Relaxed structures from a DFT study of the etch step NF3(g) → F (on 1 Ti) + NF2 (on 1 Ti), where the NF2 is held only through its F, with no bond from its N to the surface (NF3 breaking its N-F bond) on bare tetragonal SrTiO3(001), TiO2-ended

They can include metastable forms and reference structures, such as a clean host or a free molecule. Learned potentials proposed many of the starting structures, and made any amorphous part.

A slab (F3NO64Sr16Ti24), relaxed in r2SCAN+rVV10 with the first 40 atoms held:
108
Lattice="11.0046 0 0 0 11.0046 0 0 0 25" pbc="T T F"
O 1.368 1.44 6.019
O 4.113 1.425 6.011
O 6.871 1.44 6.019
O 9.615 1.425 6.011
O 1.376 4.192 6.007
O 4.133 4.176 6
O 6.878 4.192 6.007
O 9.636 4.176 6
O 1.368 6.943 6.019
O 4.113 6.928 6.011
O 6.871 6.943 6.019
O 9.615 6.928 6.011
O 1.376 9.694 6.007
O 4.133 9.679 6
O 6.878 9.694 6.007
O 9.636 9.679 6
Ti 2.747 2.672 6.094
Ti 8.249 2.672 6.094
Ti 5.495 5.42 6.092
Ti 10.997 5.42 6.092
Ti 2.747 8.175 6.094
Ti 8.249 8.175 6.094
Ti 5.495 10.922 6.092
Ti 10.997 10.922 6.092
Sr -0.001 2.709 7.84
Sr 5.502 2.709 7.84
Sr 2.739 5.46 7.839
Sr 8.241 5.46 7.839
Sr -0.001 8.211 7.84
Sr 5.502 8.211 7.84
Sr 2.739 10.963 7.839
Sr 8.241 10.963 7.839
O 5.492 0.015 7.94
O 10.994 0.015 7.94
O 2.755 2.787 7.94
O 8.258 2.787 7.94
O 5.492 5.518 7.94
O 10.994 5.518 7.94
O 2.755 8.29 7.94
O 8.258 8.29 7.94
O 1.495 1.287 9.882
O 7 1.289 9.881
O 4.25 1.53 9.891
O 9.75 1.532 9.893
Ti 2.747 2.669 9.906
Ti 8.248 2.67 9.894
O 1.251 4.041 9.897
O 6.756 4.041 9.899
O 4.004 4.285 9.908
O 9.505 4.283 9.91
Ti 5.478 5.423 9.893
Ti 10.981 5.422 9.893
O 1.496 6.791 9.883
O 7 6.792 9.879
O 4.248 7.035 9.892
O 9.751 7.035 9.892
Ti 2.746 8.172 9.894
Ti 8.248 8.174 9.893
O 1.253 9.542 9.898
O 6.756 9.543 9.895
O 4.003 9.785 9.911
O 9.506 9.786 9.91
Ti 5.477 10.927 9.893
Ti 10.982 10.927 9.893
O 5.523 0.018 11.849
O 2.759 2.753 11.845
O 5.521 5.531 11.849
O 0.015 0.022 11.852
O 8.259 2.752 11.852
O 0.014 5.525 11.852
Sr 8.22 5.479 11.948
Sr 5.476 8.235 11.947
Sr 10.98 8.234 11.946
O 2.754 8.256 11.851
O 8.257 8.255 11.851
Sr 8.221 10.983 11.948
Sr 5.471 2.732 11.954
Sr 10.98 2.732 11.951
Sr 2.719 5.475 11.952
Sr 2.72 10.986 11.954
Ti 2.662 2.743 13.719
Ti 8.175 2.741 13.698
Ti 5.425 5.498 13.693
Ti 10.922 5.5 13.696
Ti 2.674 8.243 13.697
Ti 8.173 8.244 13.696
Ti 5.427 10.994 13.694
Ti 10.923 10.992 13.696
O 1.416 1.39 13.791
O 4.172 1.359 13.78
O 6.922 1.387 13.793
O 9.671 1.365 13.79
O 1.433 4.133 13.784
O 4.188 4.129 13.762
O 6.936 4.133 13.784
O 9.69 4.122 13.775
O 1.419 6.888 13.791
O 4.169 6.87 13.787
O 6.922 6.89 13.79
O 9.67 6.869 13.787
O 1.435 9.637 13.785
O 4.188 9.623 13.773
O 6.938 9.635 13.783
O 9.689 9.622 13.772
N 3.015 2.645 16.129
F 4.294 2.864 16.549
F 2.715 1.436 16.694
F 2.291 3.523 16.896

A slab (F3NO64Sr16Ti24), relaxed in r2SCAN+rVV10 with the first 40 atoms held:
108
Lattice="11.0046 0 0 0 11.0046 0 0 0 25" pbc="T T F"
O 1.368 1.44 6.019
O 4.113 1.425 6.011
O 6.871 1.44 6.019
O 9.615 1.425 6.011
O 1.376 4.192 6.007
O 4.133 4.176 6
O 6.878 4.192 6.007
O 9.636 4.176 6
O 1.368 6.943 6.019
O 4.113 6.928 6.011
O 6.871 6.943 6.019
O 9.615 6.928 6.011
O 1.376 9.694 6.007
O 4.133 9.679 6
O 6.878 9.694 6.007
O 9.636 9.679 6
Ti 2.747 2.672 6.094
Ti 8.249 2.672 6.094
Ti 5.495 5.42 6.092
Ti 10.997 5.42 6.092
Ti 2.747 8.175 6.094
Ti 8.249 8.175 6.094
Ti 5.495 10.922 6.092
Ti 10.997 10.922 6.092
Sr -0.001 2.709 7.84
Sr 5.502 2.709 7.84
Sr 2.739 5.46 7.839
Sr 8.241 5.46 7.839
Sr -0.001 8.211 7.84
Sr 5.502 8.211 7.84
Sr 2.739 10.963 7.839
Sr 8.241 10.963 7.839
O 5.492 0.015 7.94
O 10.994 0.015 7.94
O 2.755 2.787 7.94
O 8.258 2.787 7.94
O 5.492 5.518 7.94
O 10.994 5.518 7.94
O 2.755 8.29 7.94
O 8.258 8.29 7.94
O 1.496 1.286 9.883
O 7.001 1.288 9.883
O 4.251 1.529 9.889
O 9.751 1.532 9.893
Ti 2.746 2.67 9.905
Ti 8.248 2.67 9.894
O 1.251 4.041 9.898
O 6.756 4.04 9.9
O 4.005 4.284 9.906
O 9.505 4.284 9.908
Ti 5.477 5.423 9.893
Ti 10.98 5.423 9.893
O 1.496 6.791 9.884
O 6.999 6.791 9.88
O 4.248 7.035 9.892
O 9.75 7.034 9.892
Ti 2.746 8.172 9.894
Ti 8.247 8.174 9.893
O 1.252 9.542 9.898
O 6.756 9.542 9.897
O 4.003 9.785 9.91
O 9.506 9.786 9.91
Ti 5.475 10.927 9.894
Ti 10.982 10.927 9.894
O 2.761 2.753 11.844
O 5.518 5.529 11.849
O 0.014 0.021 11.852
O 5.519 0.019 11.85
O 8.263 2.752 11.852
O 0.012 5.524 11.852
Sr 8.22 5.479 11.948
Sr 5.475 8.235 11.948
Sr 10.979 8.234 11.947
O 2.755 8.256 11.852
O 8.258 8.255 11.851
Sr 8.22 10.983 11.948
Sr 5.472 2.731 11.952
Sr 10.982 2.731 11.951
Sr 2.718 5.476 11.952
Sr 2.719 10.986 11.953
Ti 2.668 2.742 13.717
Ti 8.176 2.742 13.697
Ti 5.425 5.497 13.694
Ti 10.922 5.5 13.696
Ti 2.673 8.244 13.698
Ti 8.172 8.245 13.697
Ti 5.425 10.997 13.695
Ti 10.923 10.993 13.696
O 1.42 1.385 13.788
O 4.172 1.362 13.782
O 6.923 1.386 13.789
O 9.674 1.364 13.792
O 1.434 4.133 13.781
O 4.191 4.123 13.766
O 6.938 4.132 13.781
O 9.691 4.121 13.777
O 1.419 6.887 13.79
O 4.168 6.867 13.789
O 6.922 6.889 13.789
O 9.67 6.868 13.788
O 1.434 9.634 13.786
O 4.187 9.623 13.774
O 6.937 9.634 13.783
O 9.689 9.621 13.773
N 2.66 2.793 16.15
F 1.4 2.741 16.678
F 3.186 3.911 16.737
F 3.302 1.777 16.804

A slab (F3NO64Sr16Ti24), relaxed in r2SCAN+rVV10 with the first 40 atoms held:
108
Lattice="11.0046 0 0 0 11.0046 0 0 0 25" pbc="T T F"
O 1.368 1.44 6.019
O 4.113 1.425 6.011
O 6.871 1.44 6.019
O 9.615 1.425 6.011
O 1.376 4.192 6.007
O 4.133 4.176 6
O 6.878 4.192 6.007
O 9.636 4.176 6
O 1.368 6.943 6.019
O 4.113 6.928 6.011
O 6.871 6.943 6.019
O 9.615 6.928 6.011
O 1.376 9.694 6.007
O 4.133 9.679 6
O 6.878 9.694 6.007
O 9.636 9.679 6
Ti 2.747 2.672 6.094
Ti 8.249 2.672 6.094
Ti 5.495 5.42 6.092
Ti 10.997 5.42 6.092
Ti 2.747 8.175 6.094
Ti 8.249 8.175 6.094
Ti 5.495 10.922 6.092
Ti 10.997 10.922 6.092
Sr -0.001 2.709 7.84
Sr 5.502 2.709 7.84
Sr 2.739 5.46 7.839
Sr 8.241 5.46 7.839
Sr -0.001 8.211 7.84
Sr 5.502 8.211 7.84
Sr 2.739 10.963 7.839
Sr 8.241 10.963 7.839
O 5.492 0.015 7.94
O 10.994 0.015 7.94
O 2.755 2.787 7.94
O 8.258 2.787 7.94
O 5.492 5.518 7.94
O 10.994 5.518 7.94
O 2.755 8.29 7.94
O 8.258 8.29 7.94
O 1.495 1.287 9.873
O 7.001 1.288 9.878
O 4.249 1.529 9.894
O 9.749 1.532 9.897
Ti 2.741 2.67 9.907
Ti 8.245 2.671 9.894
O 1.254 4.042 9.897
O 6.757 4.04 9.895
O 4.007 4.282 9.923
O 9.507 4.282 9.913
Ti 5.479 5.425 9.893
Ti 10.979 5.426 9.894
O 1.496 6.792 9.879
O 7.002 6.791 9.872
O 4.249 7.034 9.891
O 9.752 7.033 9.891
Ti 2.745 8.172 9.894
Ti 8.246 8.174 9.892
O 1.255 9.543 9.899
O 6.757 9.541 9.894
O 4.004 9.784 9.912
O 9.508 9.785 9.911
Ti 5.476 10.928 9.893
Ti 10.982 10.927 9.894
O 5.53 0.018 11.846
O 5.54 5.542 11.846
O 8.257 8.253 11.849
O 0.019 0.026 11.852
O 2.739 2.739 11.852
Sr 5.467 2.733 11.949
Sr 10.978 2.734 11.948
O 8.247 2.755 11.853
O 0.015 5.528 11.85
Sr 8.221 5.48 11.949
Sr 5.476 8.236 11.945
Sr 10.979 8.235 11.947
O 2.754 8.251 11.851
Sr 8.22 10.984 11.946
Sr 2.718 5.472 11.953
Sr 2.719 10.986 11.952
Ti 2.655 2.738 13.723
Ti 8.172 2.742 13.698
O 4.191 4.129 13.729
Ti 5.428 5.501 13.688
Ti 10.923 5.501 13.695
Ti 2.672 8.243 13.696
Ti 8.173 8.245 13.697
Ti 5.426 10.996 13.69
Ti 10.923 10.996 13.696
O 1.416 1.383 13.802
O 4.172 1.357 13.77
O 6.921 1.386 13.801
O 9.67 1.366 13.785
O 1.427 4.129 13.776
O 6.933 4.132 13.8
O 9.687 4.124 13.769
O 1.422 6.884 13.793
O 4.172 6.868 13.79
O 6.927 6.89 13.794
O 9.674 6.871 13.787
O 1.433 9.632 13.781
O 4.188 9.622 13.767
O 6.939 9.634 13.781
O 9.689 9.624 13.77
F 3.032 2.855 16.051
N 4.437 2.948 16.371
F 4.523 4.254 16.763
F 4.454 2.292 17.569
